Relaxed structures: MnPdO4

In MnPdO4, one Pd atom in 6 was replaced by Cu, Ag or Pt. All runs used one cell of 36 atoms, in which the atoms and the lattice relaxed.

MnPdO4 (P21/c), spin-polarized, relaxed in r2SCAN+rVV10:
{"group": "P2_1/c", "cell": {"a": 5.422, "b": 4.341, "c": 5.402, "beta": 113.42}, "sites": [["Mn", "2a", 0, 0, 0], ["O", "4e", 0.1547, 0.2292, 0.3216], ["O", "4e", 0.3185, 0.7209, 0.6573], ["Pd", "2d", 0.5, 0, 0.5]]}

MnPdO4 (started in P21/c), spin-polarized, relaxed in HSE12s:
{"group": "P-1", "cell": {"a": 4.402, "b": 5.302, "c": 5.307, "alpha": 112.39, "beta": 90.01, "gamma": 90.01}, "sites": [["Mn", "1a", 0, 0, 0], ["Mn", "1e", 0.5, 0.5, 0], ["O", "2i", 0.1887, 0.1439, 0.3356], ["O", "2i", 0.2039, 0.6664, 0.8545], ["O", "2i", 0.2964, 0.1662, 0.8547], ["O", "2i", 0.3108, 0.644, 0.3353], ["Pd", "1f", 0.5, 0, 0.5], ["Pd", "1g", 0, 0.5, 0.5]]}

MnPdO4 (started in P21/c), spin-polarized, relaxed in HSE06:
{"group": "P-1", "cell": {"a": 4.489, "b": 5.271, "c": 5.276, "alpha": 111.63, "beta": 90.02, "gamma": 90.02}, "sites": [["Mn", "1a", 0, 0, 0], ["Mn", "1f", 0.5, 0, 0.5], ["O", "2i", 0.1649, 0.3478, 0.1311], ["O", "2i", 0.1861, 0.8653, 0.6585], ["O", "2i", 0.3141, 0.8651, 0.1582], ["O", "2i", 0.335, 0.3475, 0.6308], ["Pd", "1e", 0.5, 0.5, 0], ["Pd", "1g", 0, 0.5, 0.5]]}

Cu substituting for Pd in MnPdO4 (P21/c), 1 in 6, spin-polarized, relaxed in r2SCAN:
36
Lattice="-2.0945 -4.369 4.9825 -5.4083 4.3562 0.0539 -3.3239 -4.3563 -4.9107" pbc="T T T"
Mn -8.716 0.006 -4.824
O -7.281 -0.89 -4.084
O -3.178 -3.379 -3.29
O -5.788 -3.119 -3.183
Mn -9.75 -2.176 -2.357
Mn -4.368 -2.18 -2.425
Cu -7.072 -0.002 -2.398
O -2.947 -1.241 -1.668
O -8.346 -1.264 -1.631
O -5.558 -0.982 -1.56
O -5.559 -5.341 -1.535
O -9.63 -3.167 -0.756
O -4.214 -3.171 -0.82
O -4.233 1.211 -0.833
O -6.828 -3.423 -0.689
O -6.863 0.885 -0.713
Pd -2.69 -2.198 0.033
Mn -5.428 -0.011 0.027
Pd -8.14 -6.531 0.099
Mn -5.415 -4.365 0.066
Pd -8.119 -2.187 0.093
O -4.002 -5.306 0.82
O -3.988 -0.936 0.795
O -6.608 -1.206 0.942
O -1.178 -1.215 0.893
O -6.617 -5.559 0.951
O -5.271 -3.389 1.667
O -5.261 0.976 1.652
O -7.892 -3.11 1.817
O -2.459 -3.12 1.755
Pd -3.75 -4.365 2.533
Mn -6.489 -2.197 2.543
Pd -3.757 -0.008 2.51
O -5.047 -1.254 3.288
O -7.654 -0.993 3.445
O -3.518 -3.437 4.247

Cu substituting for Pd in MnPdO4 (P21/c), 1 in 6, spin-polarized, relaxed in PBEsol (doubtful):
36
Lattice="-2.119 -4.3201 4.9786 -5.4181 4.3011 0.0709 -3.3119 -4.2982 -4.8773" pbc="T T T"
Mn -8.712 0.012 -4.766
O -7.315 -0.903 -4.028
O -3.184 -3.304 -3.287
O -5.761 -3.105 -3.159
Mn -4.367 -2.152 -2.398
Cu -7.076 -0.001 -2.363
Mn -9.756 -2.155 -2.309
O -8.416 -1.225 -1.577
O -2.973 -1.198 -1.638
O -5.58 -5.303 -1.488
O -5.551 -0.999 -1.509
O -4.202 -3.171 -0.816
O -4.228 1.175 -0.831
O -6.803 -3.346 -0.674
O -9.639 -3.16 -0.721
O -6.837 0.9 -0.697
Pd -2.698 -2.175 0.046
Mn -5.44 -0.014 0.041
Pd -8.156 -6.449 0.136
Mn -5.427 -4.312 0.091
Pd -8.136 -2.161 0.127
O -4.029 -0.946 0.812
O -4.051 -5.277 0.856
O -1.195 -1.18 0.912
O -6.651 -5.453 0.998
O -6.632 -1.162 0.974
O -5.273 -3.321 1.67
O -5.268 0.982 1.653
O -7.856 -3.098 1.831
O -2.447 -3.111 1.753
Pd -3.769 -4.314 2.543
Pd -3.773 -0.011 2.516
Mn -6.516 -2.168 2.562
O -5.095 -1.215 3.307
O -7.691 -1.006 3.477
O -3.512 -3.379 4.248

Cu substituting for Pd in MnPdO4 (P21/c), 1 in 6, spin-polarized, relaxed in r2SCAN+rVV10:
36
Lattice="-2.0972 -4.3393 4.9744 -5.4044 4.3275 0.0593 -3.316 -4.3269 -4.8978" pbc="T T T"
Pd -6.035 -2.148 -4.868
Mn -8.705 0.007 -4.806
O -7.282 -0.898 -4.061
O -3.161 -3.34 -3.285
O -5.765 -3.119 -3.181
Mn -4.362 -2.165 -2.416
Cu -7.064 -0.002 -2.387
Mn -9.74 -2.16 -2.343
O -2.958 -1.211 -1.651
O -8.345 -1.24 -1.614
O -5.562 -5.319 -1.521
O -5.562 -0.991 -1.547
O -9.611 -3.16 -0.753
O -4.197 -3.166 -0.821
O -4.22 1.189 -0.832
O -6.809 -3.381 -0.69
O -6.846 0.895 -0.712
Pd -2.688 -2.183 0.035
Mn -5.423 -0.01 0.033
Mn -5.41 -4.335 0.071
Pd -8.112 -2.171 0.1
O -4.011 -5.289 0.831
O -4 -0.95 0.807
O -1.188 -1.192 0.897
O -6.623 -5.504 0.962
O -6.614 -1.182 0.954
O -5.247 0.985 1.646
O -5.259 -3.351 1.663
O -2.445 -3.116 1.745
O -7.88 -3.102 1.814
Pd -3.748 -4.336 2.531
Mn -6.485 -2.182 2.544
Pd -3.756 -0.007 2.508
O -5.059 -1.227 3.294
O -7.662 -1.001 3.452
O -3.505 -3.393 4.232

Ag substituting for Pd in MnPdO4 (P21/c), 1 in 6, spin-polarized, relaxed in r2SCAN:
36
Lattice="-2.0817 -4.387 5.0058 -5.4542 4.3818 0.0276 -3.3586 -4.3592 -4.9437" pbc="T T T"
O -7.429 -0.93 -4.183
O -3.292 -3.312 -3.427
O -5.861 -3.079 -3.203
Mn -4.404 -2.177 -2.452
Pd -7.125 -4.357 -2.422
Ag -7.131 0.014 -2.439
O -2.947 -1.274 -1.702
O -5.618 -5.358 -1.551
O -8.469 -1.236 -1.63
O -5.516 -1.041 -1.478
O -4.195 -3.223 -0.862
O -4.234 1.201 -0.862
O -9.692 -3.165 -0.814
O -6.851 -3.404 -0.719
O -6.833 0.959 -0.694
Pd -2.711 -2.199 0.027
Pd -8.179 -6.541 0.074
Mn -5.445 -4.37 0.051
Pd -8.172 -2.179 0.064
Mn -5.422 -0.007 0.05
O -4.039 -5.336 0.82
O -4.013 -0.948 0.809
O -6.652 -1.193 0.943
O -1.216 -1.195 0.901
O -6.694 -5.518 0.963
O -5.272 -3.383 1.653
O -2.464 -3.142 1.74
O -5.281 0.994 1.654
O -7.875 -3.123 1.759
Pd -3.765 -4.383 2.523
Mn -6.488 -2.181 2.543
Mn -6.498 2.182 2.53
O -5.067 -1.239 3.305
O -7.705 -0.993 3.419
O -3.518 -3.433 4.236
Mn -2.11 -4.374 4.995

Ag substituting for Pd in MnPdO4 (P21/c), 1 in 6, spin-polarized, relaxed in PBEsol (doubtful: it relaxed to a cell whose proportions differ from the given one's by over 8%):
36
Lattice="-2.1199 -4.3387 5.0033 -5.4607 4.3147 0.0499 -3.3555 -4.309 -4.9123" pbc="T T T"
O -7.467 -0.971 -4.127
O -3.323 -3.268 -3.405
O -5.85 -3.068 -3.175
Pd -7.145 -4.312 -2.381
Mn -4.411 -2.158 -2.424
Ag -7.141 0 -2.399
O -2.971 -1.247 -1.674
O -8.55 -1.247 -1.579
O -5.648 -5.321 -1.508
O -5.498 -1.047 -1.444
O -4.234 1.168 -0.857
O -9.724 -3.178 -0.76
O -4.2 -3.22 -0.847
O -6.843 -3.34 -0.699
O -6.815 0.971 -0.672
Pd -2.726 -2.18 0.047
Mn -0.019 0.01 -0.001
Mn -5.47 -4.327 0.077
Pd -8.201 -2.17 0.102
Mn -5.447 -0.016 0.064
O -4.055 -0.956 0.829
O -4.098 -5.314 0.854
O -1.232 -1.174 0.92
O -6.741 -5.434 1.002
O -6.677 -1.161 0.964
O -5.293 -3.333 1.662
O -5.306 0.981 1.665
O -7.851 -3.092 1.783
O -2.474 -3.127 1.75
Pd -3.796 -4.342 2.536
Mn -6.522 -2.162 2.559
Mn -6.525 2.132 2.558
O -5.112 -1.218 3.317
O -7.74 -1.011 3.452
O -3.53 -3.389 4.238
Pd -4.86 -2.164 5.02

Ag substituting for Pd in MnPdO4 (P21/c), 1 in 6, spin-polarized, relaxed in r2SCAN+rVV10:
36
Lattice="-2.0791 -4.3624 4.9961 -5.4455 4.3582 0.0292 -3.3511 -4.3349 -4.933" pbc="T T T"
O -7.424 -0.937 -4.166
O -3.275 -3.281 -3.423
O -5.838 -3.078 -3.203
Pd -7.112 -4.333 -2.416
Mn -4.396 -2.164 -2.446
Ag -7.118 0.015 -2.432
O -2.954 -1.251 -1.69
O -8.461 -1.215 -1.619
O -5.613 -5.338 -1.543
O -5.516 -1.047 -1.469
O -4.182 -3.213 -0.863
O -4.22 1.184 -0.863
O -9.668 -3.157 -0.815
O -6.831 -3.374 -0.721
O -6.813 0.966 -0.697
Pd -2.706 -2.186 0.027
Pd -8.164 -6.505 0.077
Mn -5.435 -4.345 0.052
Pd -8.158 -2.166 0.066
Mn -5.414 -0.007 0.052
O -4.039 -5.317 0.825
O -4.016 -0.955 0.814
O -6.648 -1.175 0.948
O -1.22 -1.177 0.904
O -6.689 -5.478 0.967
O -5.257 -3.353 1.647
O -5.266 0.999 1.648
O -2.451 -3.136 1.731
O -7.855 -3.118 1.752
Pd -3.759 -4.358 2.519
Mn -6.478 -2.169 2.54
Mn -6.487 2.171 2.526
O -5.069 -1.22 3.305
O -7.699 -0.996 3.418
O -3.504 -3.401 4.222
Mn -2.106 -4.349 4.985

Ag substituting for Pd in MnPdO4 (P21/c), 1 in 6, spin-polarized, relaxed in HSE06:
36
Lattice="-1.945 -4.4949 4.9043 -5.3058 4.5049 -0.0467 -3.3315 -4.4779 -4.9339" pbc="T T T"
Pd -5.994 -2.211 -4.952
O -7.074 -0.7 -4.355
O -3.412 -3.616 -3.329
O -5.944 -2.912 -3.119
Pd -6.955 -4.462 -2.503
Mn -4.314 -2.233 -2.487
Ag -6.967 0.02 -2.511
O -2.684 -1.553 -1.856
O -8.03 -1.498 -1.869
O -5.34 -5.308 -1.72
O -5.216 -0.85 -1.646
O -9.57 -3.042 -0.852
O -4.232 -3.111 -0.82
O -4.273 1.431 -0.801
O -6.864 -3.726 -0.693
O -6.859 0.74 -0.667
Pd -7.939 -2.228 -0.059
Mn -5.286 -4.48 -0.035
Pd -2.633 -2.255 -0.023
Mn -5.262 -0.001 -0.025
O -3.709 -5.234 0.622
O -3.695 -0.737 0.619
O -6.341 -5.849 0.749
O -6.308 -1.413 0.735
O -1.023 -1.419 0.76
O -5.233 -3.652 1.649
O -5.251 0.845 1.653
O -7.848 -2.957 1.751
O -2.563 -2.975 1.802
Pd -3.617 -4.498 2.433
Mn -6.256 -2.235 2.417
Mn -0.985 -2.248 2.446
O -4.678 -1.507 3.061
O -7.296 -0.823 3.164
O -3.546 -3.745 4.245
Mn -1.979 -4.482 4.888

Pt substituting for Pd in MnPdO4 (P21/c), 1 in 6, spin-polarized, relaxed in r2SCAN:
36
Lattice="-2.0926 -4.3682 4.9943 -5.4345 4.3702 0.0539 -3.339 -4.3685 -4.9413" pbc="T T T"
O -7.36 -0.943 -4.134
O -3.184 -3.386 -3.341
O -5.803 -3.126 -3.202
Pd -7.101 -4.366 -2.414
Mn -4.386 -2.184 -2.444
Pt -7.103 0.001 -2.417
O -2.97 -1.242 -1.686
O -8.408 -1.232 -1.634
O -5.594 -5.358 -1.548
O -5.589 -0.982 -1.546
O -9.662 -3.171 -0.79
O -4.223 -3.177 -0.844
O -4.226 1.195 -0.841
O -6.843 -3.415 -0.707
O -6.847 0.946 -0.7
Pd -2.717 -2.182 0.029
Mn -5.433 -4.368 0.053
Pd -8.15 -2.183 0.08
Mn -5.427 0.001 0.066
O -4.022 -5.32 0.814
O -4.02 -0.947 0.818
O -1.207 -1.194 0.894
O -6.642 -5.559 0.951
O -6.638 -1.194 0.951
O -5.272 -3.378 1.655
O -2.46 -3.132 1.736
O -5.274 0.992 1.66
O -7.892 -3.133 1.794
Pd -3.764 -4.37 2.521
Mn -1.052 -2.185 2.496
Mn -6.474 -2.182 2.552
O -5.066 -1.235 3.312
O -7.686 -0.989 3.442
O -3.507 -3.42 4.23
Mn -2.1 -4.368 4.982
Pd -4.809 -2.185 5.019

Pt substituting for Pd in MnPdO4 (P21/c), 1 in 6, spin-polarized, relaxed in PBEsol (doubtful: it relaxed to a cell whose proportions differ from the given one's by over 8%):
36
Lattice="-2.1045 -4.318 4.9863 -5.4387 4.3227 0.0674 -3.3277 -4.3194 -4.9215" pbc="T T T"
O -7.377 -0.953 -4.093
O -3.172 -3.338 -3.328
O -5.766 -3.121 -3.194
Pd -7.098 -4.315 -2.391
Mn -4.382 -2.158 -2.428
Pt -7.102 0.003 -2.394
O -2.998 -1.196 -1.661
O -8.424 -1.193 -1.601
O -5.592 -5.308 -1.527
O -5.592 -0.978 -1.527
O -4.221 -3.153 -0.839
O -9.664 -3.144 -0.773
O -4.225 1.169 -0.832
O -6.817 -3.347 -0.701
O -6.826 0.959 -0.694
Pd -2.72 -2.155 0.034
Pd -2.717 2.158 0.033
Mn -5.434 -4.317 0.066
Pd -8.154 -2.156 0.099
Mn -5.428 0.002 0.083
O -4.052 -5.287 0.832
O -4.052 -0.968 0.841
O -1.212 -1.166 0.899
O -6.648 -5.481 0.97
O -6.644 -1.168 0.972
O -5.277 -3.326 1.658
O -2.435 -3.128 1.721
O -5.277 0.999 1.662
O -7.884 -3.119 1.8
Pd -3.771 -4.32 2.523
Mn -1.062 -2.159 2.491
Mn -6.479 -2.156 2.562
O -5.106 -1.187 3.332
O -7.703 -0.991 3.459
O -3.489 -3.348 4.212
Mn -2.113 -4.318 4.97

Pt substituting for Pd in MnPdO4 (P21/c), 1 in 6, spin-polarized, relaxed in r2SCAN+rVV10:
36
Lattice="-2.0907 -4.3452 4.9846 -5.4258 4.347 0.0551 -3.3327 -4.3457 -4.9304" pbc="T T T"
O -7.356 -0.95 -4.119
O -3.173 -3.359 -3.337
O -5.785 -3.12 -3.199
Pd -7.089 -4.343 -2.408
Mn -4.379 -2.172 -2.438
Pt -7.092 0.001 -2.41
O -2.973 -1.224 -1.676
O -8.402 -1.215 -1.622
O -5.591 -5.339 -1.54
O -5.585 -0.985 -1.538
O -9.64 -3.165 -0.79
O -4.209 -3.171 -0.845
O -4.212 1.178 -0.842
O -6.823 -3.385 -0.71
O -6.827 0.952 -0.701
Pd -2.713 -2.171 0.03
Mn -5.424 -4.345 0.054
Pd -8.137 -2.171 0.082
Mn -5.418 0.001 0.068
O -4.025 -5.305 0.819
O -4.022 -0.954 0.823
O -1.213 -1.177 0.897
O -6.639 -5.519 0.954
O -6.634 -1.178 0.954
O -5.257 -3.351 1.649
O -2.449 -3.128 1.727
O -5.258 0.999 1.653
O -7.872 -3.128 1.786
Pd -3.759 -4.347 2.517
Mn -6.464 -2.171 2.548
Mn -1.052 -2.174 2.492
O -5.067 -1.216 3.312
O -7.684 -0.996 3.441
O -3.494 -3.39 4.216
Mn -2.098 -4.345 4.972
Pd -4.802 -2.174 5.01

Pt substituting for Pd in MnPdO4 (P21/c), 1 in 6, spin-polarized, relaxed in HSE12s:
36
Lattice="-1.9959 -4.4223 4.9052 -5.2956 4.4214 0.0033 -3.3025 -4.4237 -4.9033" pbc="T T T"
O -7.094 -0.818 -4.223
O -3.222 -3.537 -3.268
O -5.82 -3.011 -3.137
Mn -4.3 -2.212 -2.45
Pd -6.947 -4.421 -2.447
Pt -6.947 -0.002 -2.449
O -8.097 -1.408 -1.754
O -2.779 -1.414 -1.763
O -5.389 -5.306 -1.643
O -5.377 -0.888 -1.632
O -9.507 -3.1 -0.8
O -4.203 -3.103 -0.806
O -4.205 1.326 -0.806
O -6.807 -3.611 -0.689
O -6.801 0.815 -0.674
Mn -5.297 -4.424 0.002
Pd -7.945 -2.213 0.004
Pd -2.649 -2.212 0.005
Mn -5.289 0 0.012
O -3.788 -5.236 0.694
O -3.784 -0.809 0.697
O -6.391 -5.744 0.811
O -6.384 -1.326 0.808
O -1.092 -1.327 0.809
O -5.206 -3.541 1.648
O -5.207 0.883 1.654
O -7.794 -3.018 1.762
O -2.516 -3.019 1.765
Pd -3.648 -4.426 2.452
Mn -6.289 -2.21 2.453
Mn -1.003 -2.214 2.455
O -4.777 -1.405 3.143
O -7.381 -0.885 3.257
O -3.509 -3.615 4.211
Mn -2.003 -4.424 4.896
Pd -4.644 -2.212 4.903

Pt substituting for Pd in MnPdO4 (P21/c), 1 in 6, spin-polarized, relaxed in HSE06:
36
Lattice="-1.9665 -4.4912 4.9045 -5.2774 4.4919 -0.0196 -3.3115 -4.4931 -4.9265" pbc="T T T"
O -7.022 -0.749 -4.305
O -3.274 -3.651 -3.26
O -5.874 -2.982 -3.123
Pd -6.932 -4.49 -2.483
Mn -4.295 -2.247 -2.473
Pt -6.933 -0.001 -2.483
O -8.005 -1.507 -1.843
O -2.715 -1.511 -1.824
O -5.322 -5.331 -1.697
O -5.315 -0.843 -1.687
O -9.531 -3.086 -0.818
O -4.244 -3.093 -0.8
O -4.247 1.404 -0.798
O -6.847 -3.743 -0.675
O -6.845 0.748 -0.662
Mn -5.278 -4.492 -0.021
Pd -7.916 -2.246 -0.031
Pd -2.639 -2.246 -0.007
Mn -5.27 0 -0.01
O -3.708 -5.241 0.632
O -3.704 -0.745 0.636
O -6.311 -5.891 0.757
O -6.302 -1.407 0.755
O -1.031 -1.405 0.778
O -5.233 -3.654 1.655
O -5.233 0.841 1.659
O -7.828 -2.986 1.781
O -2.559 -2.992 1.802
Pd -3.624 -4.494 2.44
Mn -6.256 -2.244 2.43
Mn -0.989 -2.247 2.454
O -4.686 -1.5 3.082
O -7.288 -0.84 3.206
O -3.54 -3.746 4.248
Mn -1.974 -4.492 4.894
Pd -4.605 -2.245 4.891
